Relaxed structures: Pm-3m SrMg(100) on P-62m TaN(11-20)

3 cells of SrMg(100) on 2 of TaN(11-20), with [011] along [0001]; the film is strained by +1.5% and −1.7% in the plane and +0.0% along its normal. The learned potential PET-MAD placed the film on the substrate, for up to three pairs of terminations. DFT then relaxed up to 6 Å on each side of the interface, with the rest of the substrate held and the rest of the film rigid, and the same atoms of each slab alone.

The interface (9 Mg, 30 N, 9 Sr and 30 Ta atoms), relaxed in r2SCAN+rVV10:
78
Lattice="-5.81 0 0 -2.905 -8.9941 0 0 0 35.84" pbc="T T F"
Ta -5.809 -8.982 6.791
Ta -2.904 -8.982 6.791
N -5.808 -4.482 7.046
N -2.903 -4.482 7.046
Ta -7.26 -5.995 7.146
Ta -4.355 -5.995 7.146
Ta -4.358 -2.973 7.138
Ta -1.453 -2.973 7.138
N -5.807 -7.386 7.986
N -2.902 -7.386 7.986
N -5.81 -1.587 7.981
N -2.905 -1.587 7.981
Ta -5.81 -4.496 9.422
Ta -2.905 -4.496 9.422
Ta -7.26 -7.5 9.585
Ta -4.355 -7.5 9.585
Ta -4.355 -1.488 9.585
Ta -1.45 -1.488 9.585
N -5.809 -8.991 10.147
N -2.904 -8.991 10.147
N -5.809 -6.209 10.531
N -2.905 -6.209 10.531
N -5.808 -2.783 10.528
N -2.903 -2.783 10.528
Ta -7.262 -5.996 12.145
Ta -4.357 -5.996 12.145
Ta -4.357 -2.998 12.145
Ta -1.452 -2.998 12.145
Ta -2.905 0 12.145
Ta 0 0 12.145
N -5.81 -4.497 12.702
N -2.905 -4.497 12.702
N -5.81 -7.228 13.165
N -2.905 -7.228 13.165
N -5.81 -1.766 13.165
N -2.905 -1.766 13.165
Ta -7.263 -7.503 14.744
Ta -4.358 -7.501 14.745
Ta -5.812 -4.497 14.735
Ta -2.903 -4.497 14.735
Ta -4.357 -1.494 14.745
Ta -1.453 -1.491 14.744
N -2.905 0 15.336
N 0 0 15.335
N -5.802 -6.268 15.737
N -2.913 -6.267 15.737
N -5.803 -2.727 15.737
N -2.913 -2.727 15.737
Ta -7.263 -6.055 17.298
Ta -4.358 -5.993 17.316
Ta -4.357 -3.003 17.316
Ta -1.453 -2.941 17.297
Ta -2.905 -0.001 17.398
Ta 0 -0.001 17.396
N -5.828 -4.498 18.003
N -2.888 -4.498 18.003
N -5.822 -7.152 18.346
N -2.892 -7.152 18.345
N -5.823 -1.844 18.346
N -2.894 -1.845 18.347
Mg -1.454 -4.497 19.617
Mg -4.356 -7.676 19.663
Mg -4.359 -1.32 19.663
Sr -7.262 -7.412 20.7
Sr -1.453 -1.584 20.7
Sr -4.359 -4.498 20.76
Mg -4.358 -7.527 22.763
Mg -1.454 -4.498 22.757
Mg -4.358 -1.47 22.763
Sr -7.263 -7.496 24.929
Sr -4.358 -4.498 24.929
Sr -1.453 -1.5 24.929
Mg -4.36 -7.501 27.005
Mg -1.455 -4.503 27.005
Mg -4.36 -1.505 27.005
Sr -7.268 -7.501 29.085
Sr -4.363 -4.503 29.085
Sr -1.458 -1.505 29.085

The strained slab of Pm-3m SrMg(100) alone (9 Mg and 9 Sr atoms), relaxed in r2SCAN+rVV10:
18
Lattice="-5.81 0 0 -2.905 -8.9941 0 0 0 24" pbc="T T F"
Mg -4.342 -7.531 6.822
Mg -1.465 -4.5 6.821
Mg -4.373 -1.48 6.828
Sr -4.364 -4.5 8.849
Sr -7.256 -7.491 8.861
Sr -1.462 -1.505 8.863
Mg -4.353 -7.493 10.958
Mg -1.454 -4.495 10.959
Mg -4.361 -1.501 10.957
Sr -7.265 -7.496 13.023
Sr -4.36 -4.498 13.023
Sr -1.455 -1.5 13.023
Mg -4.362 -7.5 15.099
Mg -1.457 -4.502 15.099
Mg -4.362 -1.504 15.099
Sr -7.27 -7.5 17.179
Sr -4.365 -4.502 17.179
Sr -1.46 -1.504 17.179

The interface (9 Mg, 30 N, 9 Sr and 30 Ta atoms), relaxed in r2SCAN+rVV10:
78
Lattice="-5.81 0 0 -2.905 -8.9941 0 0 0 38.4" pbc="T T F"
Ta -5.809 -8.982 7.19
Ta -2.904 -8.982 7.19
N -5.808 -4.482 7.446
N -2.903 -4.482 7.446
Ta -7.26 -5.995 7.545
Ta -4.355 -5.995 7.545
Ta -4.358 -2.973 7.537
Ta -1.453 -2.973 7.537
N -5.807 -7.386 8.385
N -2.902 -7.386 8.385
N -5.81 -1.587 8.381
N -2.905 -1.587 8.381
Ta -5.81 -4.496 9.822
Ta -2.905 -4.496 9.822
Ta -7.26 -7.5 9.984
Ta -4.355 -7.5 9.984
Ta -4.355 -1.488 9.984
Ta -1.45 -1.488 9.984
N -5.809 -8.991 10.547
N -2.904 -8.991 10.547
N -5.809 -6.209 10.931
N -2.905 -6.209 10.931
N -5.808 -2.783 10.928
N -2.903 -2.783 10.928
Ta -7.262 -5.996 12.545
Ta -4.357 -5.996 12.545
Ta -4.357 -2.998 12.545
Ta -1.452 -2.998 12.545
Ta -2.905 0 12.545
Ta 0 0 12.545
N -5.81 -4.497 13.102
N -2.905 -4.497 13.102
N -5.81 -7.228 13.565
N -2.905 -7.228 13.565
N -5.81 -1.766 13.565
N -2.905 -1.766 13.565
Ta -7.263 -7.487 15.144
Ta -4.358 -7.488 15.145
Ta -5.811 -4.497 15.146
Ta -2.904 -4.497 15.146
Ta -4.357 -1.502 15.136
Ta -1.452 -1.505 15.145
N -2.905 0 15.688
N 0 0.001 15.688
N -5.815 -2.732 16.15
N -2.9 -2.732 16.15
N -5.808 -6.26 16.154
N -2.906 -6.259 16.155
Ta -7.263 -6.015 17.737
Ta -4.356 -2.936 17.719
Ta -5.807 -0.001 17.732
Ta -2.907 -0.001 17.732
Ta -4.358 -6.056 17.76
Ta -1.451 -2.978 17.76
N -5.773 -4.496 18.356
N -2.942 -4.495 18.356
N -5.828 -7.247 18.724
N -2.888 -7.246 18.724
N -5.809 -1.764 18.735
N -2.903 -1.764 18.735
Sr -4.356 -4.181 20.666
Sr -7.263 -7.307 20.81
Sr -1.452 -1.235 20.754
Mg -1.45 -4.232 23.017
Mg -4.353 -7.179 23.089
Mg -4.357 -1.248 23.097
Sr -7.259 -7.219 25.083
Sr -4.354 -4.216 25.064
Sr -1.451 -1.216 25.066
Mg -4.355 -7.215 27.145
Mg -1.45 -4.217 27.145
Mg -4.355 -1.219 27.145
Sr -7.264 -7.22 29.237
Sr -4.359 -4.222 29.237
Sr -1.454 -1.224 29.237
Mg -4.359 -7.221 31.287
Mg -1.454 -4.223 31.287
Mg -4.359 -1.225 31.287

The strained slab of Pm-3m SrMg(100) alone (9 Mg and 9 Sr atoms), relaxed in r2SCAN+rVV10:
18
Lattice="-5.81 0 0 -2.905 -8.9941 0 0 0 24" pbc="T T F"
Sr -7.256 -7.179 6.819
Sr -4.351 -4.183 6.818
Sr -1.446 -1.185 6.82
Mg -4.35 -7.176 8.898
Mg -1.441 -4.181 8.894
Mg -4.352 -1.185 8.894
Sr -7.253 -7.181 10.964
Sr -4.347 -4.183 10.964
Sr -1.444 -1.185 10.963
Mg -4.35 -7.18 13.04
Mg -1.445 -4.182 13.04
Mg -4.35 -1.184 13.04
Sr -7.259 -7.186 15.132
Sr -4.354 -4.188 15.132
Sr -1.449 -1.19 15.132
Mg -4.354 -7.187 17.182
Mg -1.449 -4.189 17.182
Mg -4.354 -1.191 17.182
